Relaxed point defects in Ge8Se7S (P-1)

Each is one defect in a periodic cell, named by the atoms that it adds and removes. Nearby atoms may have rearranged, and its site needn't be the most stable one. Unless it was free, the lattice is the bulk crystal's, which may come from another functional.

Cl in place of one Se atom (ClGe48S6Se41, charge +1), relaxed in r2SCAN+rVV10:
96
Lattice="-0.8652 -5.871 10.9001 -1.4199 9.7023 10.9133 -12.9296 -7.7622 0.0018" pbc="T T T"
Ge -10.844 -5.847 1.325
Ge -7.548 -3.936 1.319
Ge -4.324 -2.059 1.308
Ge -0.967 0.031 1.312
Se -10.491 -6.335 3.829
Se -7.223 -4.415 3.821
Se -4.023 -2.492 3.809
Se -0.803 -0.52 3.821
Ge -0.586 2.814 4.023
Ge -10.32 -2.947 4.064
Ge -7.09 -1.011 4.08
Ge -3.902 0.985 4.097
Ge -12.289 -10.674 6.796
Ge -9.072 -8.677 6.844
Ge -11.378 -4.829 6.796
Ge -8.24 -2.826 6.839
Ge -1.683 1 6.815
Ge -4.965 -0.769 6.904
Se -12.113 -7.27 7.048
Se -4.755 2.412 7.047
Se -8.859 -5.283 7.064
Cl -5.766 -3.174 7.149
Se -11.22 -1.427 7.078
Se -2.506 -1.42 7.088
Se -7.998 0.517 7.063
Se -1.519 4.397 7.08
S -9.367 -8.191 9.213
S -14.016 -0.44 9.233
Se -12.58 -10.18 9.29
Se -6.092 -6.405 9.308
Se -11.662 -4.352 9.306
Se -2.823 -4.407 9.311
Se -8.422 -2.393 9.326
S -5.262 -0.422 9.256
Se -1.975 1.448 9.309
Se -10.791 1.476 9.296
Se -7.547 3.432 9.301
Se -4.298 5.326 9.313
Ge -11.751 -7.76 9.543
Ge -8.605 -5.903 9.567
Ge -10.934 -1.913 9.592
Ge -2.15 -1.948 9.583
Ge -7.652 0.049 9.569
Ge -4.494 1.883 9.571
Ge -1.235 3.892 9.584
Ge -5.192 -4.194 10.192
Ge -13.967 -7.833 12.214
Ge -10.715 -5.806 12.228
Ge -13.087 -1.995 12.219
Ge -4.303 -1.98 12.237
Ge -9.846 -0.04 12.229
Ge -6.599 1.977 12.248
Ge -3.475 3.842 12.24
Ge -7.617 -3.908 12.253
Se -10.906 -9.296 12.474
Se -7.671 -7.371 12.478
Se -4.409 -5.457 12.45
Se -13.235 -5.394 12.499
S -1.165 -3.526 12.549
Se -6.794 -1.493 12.509
Se -12.35 0.437 12.506
Se -3.55 0.424 12.493
Se -9.114 2.401 12.506
Se -2.659 6.263 12.491
S -9.983 -3.49 12.559
S -5.859 4.285 12.57
Se -13.681 -8.367 14.707
Se -10.446 -6.379 14.727
Se -7.247 -4.422 14.732
Se -12.777 -2.504 14.715
Se -3.967 -2.513 14.709
Se -9.573 -0.557 14.727
Se -3.11 3.35 14.746
Se -6.34 1.426 14.758
Ge -10.281 -3.009 14.943
Ge -6.148 4.756 14.933
Ge -13.536 -4.923 14.998
Ge -7.085 -1.011 15.016
Ge -12.653 0.933 15.018
Ge -3.846 0.919 15.011
Ge -9.414 2.868 15.005
Ge -2.95 6.744 14.984
Ge -11.363 -4.861 17.698
Ge -8.123 -2.92 17.699
Ge -4.87 -1.003 17.712
Ge -7.17 2.904 17.692
Ge -4.009 4.798 17.677
Ge -14.596 -6.788 17.756
Se -14.447 -3.418 17.958
Se -11.212 -1.425 17.98
Se -7.982 0.505 17.985
Se -4.685 2.353 17.957
Ge -14.178 -3.995 20.468
Ge -10.922 -1.955 20.477
Ge -7.657 -0.007 20.489
Ge -4.332 1.874 20.46

Cl in place of one Se atom (ClGe48S6Se41, charge -1), relaxed in r2SCAN+rVV10:
96
Lattice="-0.8652 -5.871 10.9001 -1.4199 9.7023 10.9133 -12.9296 -7.7622 0.0018" pbc="T T T"
Ge -7.587 -3.94 1.304
Ge -4.269 -2.014 1.345
Ge -0.997 0.062 1.299
Cl -10.364 -6.474 3.837
Se -7.241 -4.473 3.803
Se -3.992 -2.512 3.839
Se -0.708 -0.562 3.846
Ge -0.55 2.827 3.996
Ge -7.088 -1.034 4.121
Ge -3.838 0.9 4.104
Ge -10.363 -2.953 4.171
Ge -5.803 -6.77 6.818
Ge -11.409 -4.817 6.81
Ge -2.569 -4.831 6.779
Ge -8.177 -2.881 6.827
Ge -1.66 0.988 6.78
Ge -9.098 -8.656 6.889
Ge -4.927 -0.892 6.865
Se -8.907 -5.316 7.049
Se -12.105 -7.288 7.089
Se -5.671 -3.342 7.079
Se -11.251 -1.423 7.05
Se -2.431 -1.419 7.125
Se -7.993 0.515 7.068
Se -4.769 2.466 7.076
Se -1.532 4.399 7.092
S -14.034 -0.386 9.213
S -5.241 -0.423 9.236
S -9.356 -8.195 9.258
Se -6.116 -6.302 9.31
Se -2.877 -4.351 9.294
Se -11.675 -4.327 9.326
Se -8.441 -2.405 9.329
Se -10.789 1.471 9.291
Se -1.98 1.473 9.301
Se -7.578 3.454 9.317
Se -4.318 5.38 9.326
Se -12.566 -10.162 9.369
Ge -11.745 -7.714 9.608
Ge -8.633 -5.874 9.57
Ge -5.382 -3.859 9.575
Ge -10.95 -1.88 9.588
Ge -2.159 -1.903 9.63
Ge -7.622 0.02 9.578
Ge -4.496 1.888 9.581
Ge -1.253 3.925 9.586
Ge -11.882 -11.442 11.689
Ge -13.962 -7.808 12.206
Ge -7.601 -3.968 12.245
Ge -13.065 -2.004 12.167
Ge -4.247 -2.038 12.228
Ge -9.855 -0.087 12.232
Ge -6.607 1.959 12.242
Ge -3.46 3.837 12.224
Ge -10.715 -5.844 12.253
Se -10.929 -9.233 12.507
Se -7.648 -7.394 12.511
Se -13.223 -5.362 12.522
Se -4.392 -5.444 12.507
S -1.253 -3.448 12.498
Se -6.757 -1.544 12.5
Se -12.341 0.433 12.513
Se -3.551 0.412 12.499
Se -9.138 2.369 12.514
Se -2.642 6.268 12.47
S -9.971 -3.53 12.603
S -5.846 4.264 12.572
Se -13.706 -8.335 14.737
Se -7.208 -4.467 14.747
Se -12.763 -2.477 14.726
Se -3.927 -2.547 14.734
Se -9.547 -0.573 14.729
Se -3.104 3.332 14.739
Se -10.452 -6.39 14.762
Se -6.343 1.396 14.755
Ge -6.143 4.741 14.949
Ge -13.524 -4.916 15.03
Ge -10.258 -3.031 14.986
Ge -7.061 -1.055 14.993
Ge -3.826 0.902 15.015
Ge -9.347 2.796 15.024
Ge -2.887 6.711 14.98
Ge -12.631 0.707 15.071
Ge -13.692 -0.964 17.574
Ge -14.616 -6.771 17.69
Ge -11.37 -4.866 17.683
Ge -8.13 -2.92 17.703
Ge -4.886 -0.971 17.729
Se -14.421 -3.417 17.924
Se -11.218 -1.417 17.971
Se -8.006 0.517 18.003
Se -4.723 2.44 17.982
Ge -14.175 -3.963 20.424
Ge -10.943 -1.951 20.467
Ge -7.682 0.019 20.5
Ge -4.338 1.943 20.492

Cl in place of one Se atom (ClGe48S6Se41, charge +1), relaxed in HSE06:
96
Lattice="-0.8652 -5.871 10.9001 -1.4199 9.7023 10.9133 -12.9296 -7.7622 0.0018" pbc="T T T"
Ge -10.844 -5.84 1.329
Ge -7.553 -3.927 1.321
Ge -4.339 -2.061 1.29
Ge -0.957 0.038 1.313
Se -10.502 -6.341 3.825
Se -7.235 -4.421 3.811
Se -4.022 -2.479 3.783
Se -0.821 -0.52 3.813
Ge -0.588 2.82 4.026
Ge -10.334 -2.949 4.065
Ge -7.108 -1.01 4.078
Ge -3.915 1.005 4.078
Ge -12.273 -10.666 6.798
Ge -9.066 -8.679 6.847
Ge -11.374 -4.828 6.794
Ge -8.247 -2.833 6.833
Ge -1.674 1.002 6.816
Ge -4.943 -0.77 6.9
Se -12.107 -7.263 7.049
Se -4.754 2.416 7.049
Se -8.862 -5.286 7.067
Se -11.219 -1.422 7.083
Se -2.488 -1.412 7.096
Se -7.988 0.527 7.066
Se -1.509 4.4 7.089
Cl -5.778 -3.153 7.154
S -9.368 -8.189 9.207
S -14.013 -0.442 9.224
S -5.256 -0.419 9.245
Se -12.574 -10.187 9.292
Se -6.093 -6.421 9.325
Se -11.659 -4.361 9.302
Se -2.808 -4.413 9.333
Se -8.416 -2.398 9.322
Se -1.974 1.439 9.308
Se -10.79 1.469 9.294
Se -7.542 3.425 9.296
Se -4.297 5.324 9.312
Ge -11.75 -7.767 9.538
Ge -8.603 -5.907 9.561
Ge -2.141 -1.952 9.582
Ge -10.92 -1.929 9.579
Ge -7.643 0.038 9.559
Ge -4.488 1.878 9.56
Ge -1.231 3.876 9.585
Ge -5.189 -4.204 10.201
Ge -13.968 -7.823 12.213
Ge -10.722 -5.799 12.234
Ge -13.095 -1.987 12.228
Ge -9.854 -0.025 12.228
Ge -3.478 3.85 12.248
Ge -7.62 -3.901 12.269
Ge -4.312 -1.974 12.259
Ge -6.607 1.988 12.26
Se -4.398 -5.471 12.449
Se -10.909 -9.291 12.48
Se -7.677 -7.362 12.479
Se -13.24 -5.388 12.5
Se -6.802 -1.486 12.505
Se -12.355 0.443 12.508
Se -3.549 0.432 12.493
Se -9.121 2.409 12.507
Se -2.664 6.268 12.491
S -9.983 -3.49 12.564
S -1.161 -3.526 12.56
S -5.858 4.286 12.564
Se -13.687 -8.365 14.701
Se -10.462 -6.385 14.724
Se -7.26 -4.429 14.741
Se -12.776 -2.506 14.712
Se -3.963 -2.504 14.724
Se -9.58 -0.56 14.715
Se -3.115 3.339 14.74
Se -6.346 1.419 14.756
Ge -10.284 -3.009 14.941
Ge -6.156 4.765 14.916
Ge -13.541 -4.918 14.995
Ge -7.094 -1.014 15.011
Ge -12.668 0.935 15.012
Ge -3.856 0.915 15.011
Ge -9.427 2.867 15.005
Ge -2.955 6.742 14.983
Ge -11.351 -4.865 17.701
Ge -8.116 -2.919 17.699
Ge -4.859 -1.007 17.719
Ge -7.174 2.884 17.712
Ge -3.985 4.794 17.7
Ge -14.591 -6.788 17.756
Se -14.424 -3.405 17.961
Se -11.202 -1.424 17.99
Se -7.985 0.495 17.988
Se -4.687 2.359 17.959
Ge -14.173 -4.002 20.456
Ge -10.915 -1.968 20.476
Ge -7.654 -0.018 20.477
Ge -4.325 1.866 20.452

Cl in place of one Se atom (ClGe48S6Se41, atomic moments summing to 0.4 μB), relaxed in HSE06:
96
Lattice="-0.8652 -5.871 10.9001 -1.4199 9.7023 10.9133 -12.9296 -7.7622 0.0018" pbc="T T T"
Ge -10.849 -5.848 1.326
Ge -7.553 -3.933 1.316
Ge -4.317 -2.045 1.303
Ge -0.983 0.022 1.313
Se -10.494 -6.341 3.828
Se -7.223 -4.42 3.813
Se -4.025 -2.492 3.794
Se -0.806 -0.525 3.814
Ge -0.601 2.815 4.025
Ge -10.332 -2.95 4.069
Ge -7.091 -1.003 4.079
Ge -3.901 0.978 4.131
Ge -12.276 -10.674 6.794
Ge -9.063 -8.68 6.838
Ge -11.373 -4.833 6.793
Ge -8.258 -2.816 6.826
Ge -1.689 1.009 6.812
Ge -4.958 -0.736 6.885
Se -12.114 -7.268 7.05
Se -4.749 2.415 7.038
Se -8.86 -5.279 7.07
Cl -5.789 -3.137 7.135
Se -11.216 -1.426 7.083
Se -2.505 -1.398 7.096
Se -7.987 0.511 7.062
Se -1.519 4.405 7.09
S -9.369 -8.181 9.202
S -14.021 -0.436 9.225
S -5.254 -0.4 9.248
Se -12.579 -10.176 9.286
Se -6.086 -6.432 9.305
Se -11.664 -4.351 9.301
Se -2.794 -4.424 9.313
Se -8.423 -2.384 9.32
Se -1.983 1.441 9.31
Se -10.793 1.472 9.291
Se -7.541 3.429 9.29
Se -4.289 5.328 9.302
Ge -11.752 -7.76 9.541
Ge -8.591 -5.903 9.564
Ge -2.15 -1.956 9.589
Ge -10.927 -1.917 9.592
Ge -7.637 0.054 9.564
Ge -4.5 1.899 9.582
Ge -1.238 3.878 9.589
Ge -5.181 -4.219 10.159
Ge -13.977 -7.827 12.207
Ge -10.717 -5.803 12.23
Ge -13.098 -1.99 12.22
Ge -4.306 -1.982 12.242
Ge -9.848 -0.032 12.227
Ge -3.476 3.836 12.242
Ge -7.616 -3.911 12.252
Ge -6.597 1.972 12.253
Se -4.42 -5.447 12.443
Se -10.911 -9.299 12.481
Se -7.671 -7.371 12.485
Se -13.235 -5.39 12.502
Se -6.798 -1.496 12.513
Se -12.353 0.441 12.515
Se -3.556 0.422 12.506
Se -9.116 2.404 12.511
Se -2.667 6.26 12.5
S -9.98 -3.496 12.573
S -1.165 -3.537 12.561
S -5.854 4.276 12.571
Se -13.687 -8.371 14.698
Se -10.451 -6.386 14.724
Se -7.244 -4.421 14.733
Se -12.78 -2.506 14.712
Se -3.977 -2.509 14.708
Se -9.572 -0.563 14.721
Se -3.121 3.356 14.742
Se -6.339 1.429 14.769
Ge -6.146 4.751 14.933
Ge -13.55 -4.918 14.995
Ge -10.284 -3.008 14.952
Ge -7.081 -1.01 15.017
Ge -12.663 0.932 15.02
Ge -3.851 0.919 15.037
Ge -9.414 2.871 15.007
Ge -2.96 6.742 14.997
Ge -11.348 -4.868 17.696
Ge -8.112 -2.923 17.685
Ge -4.87 -1.001 17.706
Ge -7.17 2.883 17.682
Ge -3.997 4.796 17.687
Ge -14.595 -6.788 17.751
Se -14.435 -3.416 17.961
Se -11.203 -1.424 17.991
Se -7.98 0.486 17.987
Se -4.683 2.358 17.961
Ge -14.181 -3.998 20.466
Ge -10.912 -1.967 20.482
Ge -7.645 -0.011 20.485
Ge -4.334 1.878 20.477

Co in place of one Ge atom (CoGe47S6Se42, charge +1, atomic moments summing to 2 μB), loosely relaxed in r2SCAN+rVV10:
96
Lattice="-0.8652 -5.871 10.9001 -1.4199 9.7023 10.9133 -12.9296 -7.7622 0.0018" pbc="T T T"
Ge -10.869 -5.865 1.32
Ge -7.558 -3.951 1.293
Ge -4.286 -1.999 1.283
Ge -1.042 0.051 1.322
Se -10.493 -6.371 3.82
Se -7.234 -4.448 3.792
Se -4.024 -2.499 3.779
Se -0.779 -0.546 3.813
Ge -10.316 -2.988 4.082
Ge -7.062 -1.076 4.06
Ge -3.845 0.889 4.072
Ge -0.604 2.815 4.055
Ge -12.305 -10.636 6.789
Ge -5.812 -6.762 6.786
Ge -11.401 -4.83 6.772
Ge -2.577 -4.815 6.781
Ge -8.191 -2.875 6.821
Ge -1.748 1.065 6.808
Ge -9.093 -8.662 6.853
Se -5.721 -3.252 7.036
Se -2.658 -1.267 7.02
Se -12.166 -7.239 7.055
Se -8.914 -5.317 7.057
Se -11.227 -1.427 7.078
Se -7.718 0.407 7.111
Se -4.734 2.436 7.134
Se -1.52 4.461 7.094
Co -5.065 -0.948 7.361
S -9.397 -8.194 9.216
S -14.018 -0.394 9.217
Se -10.726 1.463 9.233
Se -12.632 -10.15 9.273
Se -6.115 -6.306 9.278
Se -11.676 -4.33 9.292
Se -2.89 -4.289 9.267
Se -8.434 -2.424 9.349
Se -1.987 1.511 9.33
Se -7.555 3.431 9.295
Se -4.312 5.408 9.305
Ge -11.785 -7.748 9.538
Ge -8.641 -5.898 9.546
Ge -5.407 -3.856 9.5
Ge -2.193 -1.843 9.49
S -5.252 -0.313 9.483
Ge -10.92 -1.905 9.594
Ge -1.232 3.942 9.593
Ge -7.642 0.009 9.675
Ge -4.477 1.98 9.687
Ge -13.964 -7.852 12.229
Ge -10.707 -5.829 12.243
Ge -7.596 -3.961 12.229
Ge -13.081 -2.024 12.214
Ge -4.277 -2.036 12.233
Ge -9.845 -0.062 12.227
Ge -6.59 1.958 12.268
Ge -3.472 3.827 12.255
Se -10.917 -9.321 12.472
Se -7.659 -7.388 12.454
Se -13.223 -5.414 12.518
Se -4.428 -5.424 12.474
Se -6.78 -1.546 12.526
Se -12.347 0.41 12.498
Se -3.53 0.399 12.544
Se -9.107 2.373 12.517
Se -2.642 6.245 12.495
S -9.972 -3.529 12.58
S -1.174 -3.526 12.571
S -5.85 4.253 12.586
Se -13.673 -8.374 14.717
Se -10.419 -6.433 14.74
Se -7.213 -4.497 14.715
Se -12.759 -2.523 14.711
Se -3.965 -2.55 14.731
Se -9.555 -0.597 14.721
Se -3.082 3.307 14.748
Se -6.323 1.368 14.759
Ge -13.516 -4.939 15.01
Ge -10.264 -3.044 14.95
Ge -7.069 -1.067 15.018
Ge -12.644 0.899 15.01
Ge -3.83 0.878 15.04
Ge -9.424 2.84 15.018
Ge -6.155 4.764 14.956
Ge -2.96 6.734 14.996
Ge -11.181 -4.967 17.642
Ge -14.588 -6.729 17.748
Ge -8.059 -2.975 17.705
Ge -4.874 -0.984 17.717
Se -14.431 -3.376 17.961
Se -11.242 -1.4 17.989
Se -8.009 0.526 18
Se -4.726 2.448 17.975
Ge -14.117 -3.984 20.446
Ge -10.918 -1.972 20.473
Ge -7.682 -0.003 20.487
Ge -4.339 1.95 20.472

Co in place of one Ge atom (CoGe47S6Se42, charge -1, atomic moments summing to 1.9 μB), loosely relaxed in r2SCAN+rVV10:
96
Lattice="-0.8652 -5.871 10.9001 -1.4199 9.7023 10.9133 -12.9296 -7.7622 0.0018" pbc="T T T"
Ge -10.873 -5.84 1.332
Ge -7.549 -3.925 1.304
Ge -4.294 -1.969 1.304
Ge -1.048 0.058 1.328
Se -10.492 -6.349 3.832
Se -7.231 -4.425 3.799
Se -4.028 -2.475 3.8
Se -0.79 -0.516 3.83
Ge -10.326 -2.949 4.103
Ge -7.077 -1.025 4.11
Ge -3.858 0.914 4.1
Ge -0.613 2.836 4.054
Ge -12.283 -10.646 6.832
Ge -5.815 -6.781 6.808
Ge -11.378 -4.843 6.804
Ge -2.586 -4.825 6.793
Ge -8.127 -2.878 6.819
Ge -1.704 0.978 6.817
Ge -9.07 -8.685 6.851
Se -5.671 -3.349 6.997
Se -2.434 -1.418 7.001
Se -12.116 -7.269 7.07
Se -8.886 -5.325 7.053
Se -11.249 -1.414 7.083
Se -7.945 0.481 7.094
Se -4.761 2.4 7.094
Se -1.53 4.414 7.087
Co -4.749 -1.213 7.475
S -9.358 -8.206 9.221
S -14.041 -0.403 9.231
Se -12.55 -10.197 9.322
Se -6.101 -6.331 9.295
Se -2.876 -4.354 9.287
Se -11.672 -4.345 9.309
Se -8.425 -2.401 9.322
Se -10.794 1.483 9.29
Se -2.004 1.453 9.319
Se -7.55 3.435 9.317
Se -4.312 5.38 9.302
Ge -5.388 -3.826 9.446
S -5.291 -0.346 9.405
Ge -8.612 -5.902 9.544
Ge -2.167 -1.893 9.457
Ge -11.741 -7.779 9.558
Ge -10.919 -1.913 9.574
Ge -7.644 0.041 9.626
Ge -4.529 1.91 9.626
Ge -1.254 3.884 9.579
Ge -13.972 -7.836 12.219
Ge -10.708 -5.814 12.247
Ge -7.595 -3.947 12.236
Ge -13.097 -1.994 12.218
Ge -4.294 -1.997 12.19
Ge -9.844 -0.048 12.21
Ge -6.587 1.972 12.243
Ge -3.483 3.848 12.229
Se -10.911 -9.294 12.492
Se -7.673 -7.366 12.488
Se -13.23 -5.398 12.505
Se -4.429 -5.397 12.492
Se -6.791 -1.522 12.511
Se -12.352 0.436 12.503
Se -3.539 0.425 12.519
Se -9.112 2.389 12.507
Se -2.66 6.27 12.498
S -9.978 -3.509 12.574
S -1.183 -3.511 12.573
S -5.86 4.277 12.578
Se -13.683 -8.346 14.719
Se -7.229 -4.45 14.733
Se -12.776 -2.502 14.713
Se -3.976 -2.53 14.71
Se -9.562 -0.574 14.718
Se -6.331 1.394 14.748
Se -3.104 3.339 14.734
Se -10.441 -6.387 14.75
Ge -10.277 -3.021 14.946
Ge -13.539 -4.921 14.999
Ge -7.067 -1.047 15.005
Ge -12.65 0.92 15.01
Ge -3.837 0.904 15.024
Ge -9.413 2.857 15.006
Ge -6.151 4.782 14.96
Ge -2.962 6.759 15.009
Ge -11.301 -4.877 17.694
Ge -8.105 -2.954 17.719
Ge -4.899 -1.031 17.703
Ge -14.617 -6.766 17.766
Se -14.435 -3.392 17.947
Se -11.202 -1.431 17.982
Se -7.995 0.493 17.984
Se -4.725 2.426 17.952
Ge -14.178 -3.963 20.439
Ge -4.364 1.933 20.445
Ge -10.926 -1.95 20.471
Ge -7.673 0.002 20.477

Co in place of one Ge atom (CoGe47S6Se42, atomic moments summing to 2.7 μB), loosely relaxed in r2SCAN+rVV10:
96
Lattice="-0.8652 -5.871 10.9001 -1.4199 9.7023 10.9133 -12.9296 -7.7622 0.0018" pbc="T T T"
Ge -10.87 -5.849 1.328
Ge -7.551 -3.939 1.299
Ge -4.284 -1.981 1.289
Ge -1.042 0.064 1.325
Se -10.496 -6.353 3.828
Se -7.233 -4.434 3.799
Se -4.028 -2.482 3.784
Se -0.784 -0.517 3.819
Ge -0.602 2.83 4.048
Ge -10.312 -2.979 4.076
Ge -7.058 -1.058 4.058
Ge -3.845 0.912 4.075
Ge -12.302 -10.651 6.788
Ge -5.808 -6.788 6.78
Ge -11.402 -4.85 6.782
Ge -2.569 -4.833 6.777
Ge -8.193 -2.897 6.844
Ge -1.759 1.054 6.824
Ge -9.093 -8.683 6.85
Se -12.171 -7.26 7.048
Se -5.718 -3.273 7.032
Se -2.686 -1.277 7.009
Se -8.909 -5.341 7.051
Se -11.215 -1.452 7.071
Se -7.686 0.363 7.115
Se -4.724 2.417 7.127
Se -1.522 4.443 7.087
Co -5.105 -0.961 7.378
S -9.394 -8.219 9.217
S -14.011 -0.412 9.227
Se -10.71 1.43 9.227
Se -12.641 -10.163 9.272
Se -6.107 -6.329 9.278
Se -11.674 -4.351 9.302
Se -2.887 -4.308 9.268
Se -1.985 1.5 9.34
Se -7.547 3.402 9.303
Se -4.307 5.386 9.323
Se -8.438 -2.445 9.366
Ge -11.788 -7.764 9.53
Ge -8.64 -5.923 9.54
Ge -5.408 -3.876 9.501
Ge -2.206 -1.85 9.481
S -5.251 -0.324 9.512
Ge -10.928 -1.924 9.591
Ge -1.232 3.936 9.587
Ge -7.641 -0.008 9.681
Ge -4.483 1.975 9.68
Ge -13.967 -7.831 12.233
Ge -10.707 -5.808 12.248
Ge -7.597 -3.941 12.237
Ge -13.081 -2.002 12.223
Ge -4.281 -2.008 12.236
Ge -9.846 -0.049 12.228
Ge -6.585 1.972 12.273
Ge -3.464 3.844 12.258
Se -7.663 -7.371 12.45
Se -10.914 -9.3 12.462
Se -13.224 -5.393 12.515
Se -4.43 -5.403 12.475
Se -6.787 -1.523 12.526
Se -12.35 0.437 12.483
Se -3.536 0.425 12.542
Se -9.109 2.39 12.503
Se -2.646 6.266 12.492
S -9.979 -3.507 12.568
S -1.179 -3.507 12.564
S -5.849 4.27 12.581
Se -13.669 -8.354 14.719
Se -7.218 -4.475 14.726
Se -12.766 -2.498 14.721
Se -3.967 -2.529 14.734
Se -9.567 -0.576 14.727
Se -10.419 -6.416 14.751
Se -6.328 1.392 14.768
Se -3.088 3.339 14.759
Ge -10.268 -3.029 14.942
Ge -6.151 4.778 14.949
Ge -13.519 -4.915 15.008
Ge -7.077 -1.046 15.022
Ge -12.645 0.915 14.997
Ge -3.829 0.904 15.042
Ge -9.42 2.849 15.002
Ge -2.96 6.761 14.993
Ge -11.169 -4.996 17.626
Ge -8.055 -3.006 17.707
Ge -4.881 -0.992 17.727
Ge -14.587 -6.745 17.756
Se -14.42 -3.397 17.953
Se -11.236 -1.424 17.979
Se -8.004 0.497 17.983
Se -4.714 2.426 17.964
Ge -14.102 -4.001 20.434
Ge -10.917 -1.999 20.459
Ge -7.681 -0.022 20.473
Ge -4.338 1.937 20.46

Co in place of one Ge atom (CoGe47S6Se42, charge +3), loosely relaxed in r2SCAN+rVV10:
96
Lattice="-0.8652 -5.871 10.9001 -1.4199 9.7023 10.9133 -12.9296 -7.7622 0.0018" pbc="T T T"
Ge -10.784 -5.711 1.316
Ge -1.049 0.15 1.308
Ge -4.126 -2.09 1.43
Co -7.373 -3.894 1.463
Se -10.617 -6.188 3.849
Se -7.294 -4.209 3.841
Se -0.761 -0.559 3.824
Se -3.898 -2.451 3.919
Ge -11.193 -8.662 4.024
Ge -10.247 -2.909 4.008
Ge -0.591 2.885 4.009
Ge -3.859 1.002 4.1
Ge -7.234 -0.789 4.448
Ge -8.197 -6.452 4.596
Ge -4.939 -4.612 4.816
Ge -1.554 0.841 6.594
Ge -11.348 -4.882 6.744
Ge -8.232 -2.997 6.745
Ge -12.322 -10.613 6.792
Ge -4.921 -0.97 6.813
Se -8.886 -5.411 7.043
Se -11.287 -1.487 7.024
Se -2.444 -1.525 7.045
Se -7.988 0.429 6.974
Se -11.988 -7.35 7.073
Se -5.695 -3.437 7.089
Se -4.717 2.374 7.068
Se -1.59 4.414 7.091
S -5.223 -0.572 9.199
S -14.055 -0.463 9.237
Se -1.849 1.351 9.188
Se -7.664 3.161 9.159
Se -12.659 -10.104 9.326
Se -11.64 -4.355 9.289
Se -2.863 -4.446 9.332
Se -8.451 -2.531 9.268
Se -10.792 1.376 9.272
Se -4.375 5.304 9.41
Se -5.915 -6.579 9.466
Ge -10.933 -1.914 9.518
Ge -7.606 -0.156 9.518
Ge -1.198 3.824 9.528
Ge -12.278 -7.626 9.602
Ge -2.248 -1.971 9.569
Ge -4.456 1.697 9.578
Ge -5.329 -4.116 9.768
S -8.332 -9.203 10.212
Ge -8.284 -6.715 10.386
Ge -9.908 0.457 11.875
Ge -6.811 2.541 12.052
S -6.725 5.015 12.063
Ge -13.989 -7.786 12.235
Ge -10.757 -5.627 12.236
Ge -4.284 -2.058 12.249
Ge -12.905 -1.92 12.218
Ge -2.913 3.718 12.189
Ge -7.629 -3.881 12.264
Se -10.646 -9.222 12.448
Se -6.799 -1.491 12.429
Se -3.553 0.393 12.439
Se -12.369 0.59 12.425
Se -4.451 -5.363 12.509
S -1.176 -3.434 12.53
Se -9.258 2.818 12.517
Se -2.503 6.184 12.456
Se -13.355 -5.281 12.559
S -9.983 -3.36 12.572
Se -7.516 -7.527 12.697
Se -6.38 1.653 14.558
Se -13.628 -8.321 14.674
Se -10.535 -6.28 14.735
Se -3.978 -2.454 14.738
Se -12.741 -2.392 14.734
Se -9.539 -0.455 14.657
Se -3.206 3.426 14.704
Se -7.233 -4.334 14.756
Ge -7.018 -0.797 14.913
Ge -3.961 0.989 14.929
Ge -10.249 -2.933 14.964
Ge -2.838 6.664 14.991
Ge -13.627 -4.771 15.138
Ge -10.296 0.629 16.935
Ge -8.054 -3.032 17.512
Ge -11.377 -4.964 17.631
Ge -4.959 -1.016 17.746
Ge -4.016 4.78 17.737
Ge -14.659 -6.782 17.76
Ge -7.255 2.777 17.83
Se -11.274 -1.527 17.896
Se -14.447 -3.377 17.953
Se -7.955 0.363 18.025
Se -4.735 2.336 17.98
Ge -11.007 -1.984 20.418
Ge -14.186 -4.048 20.464
Ge -7.72 -0.48 20.511
Ge -4.377 1.9 20.5
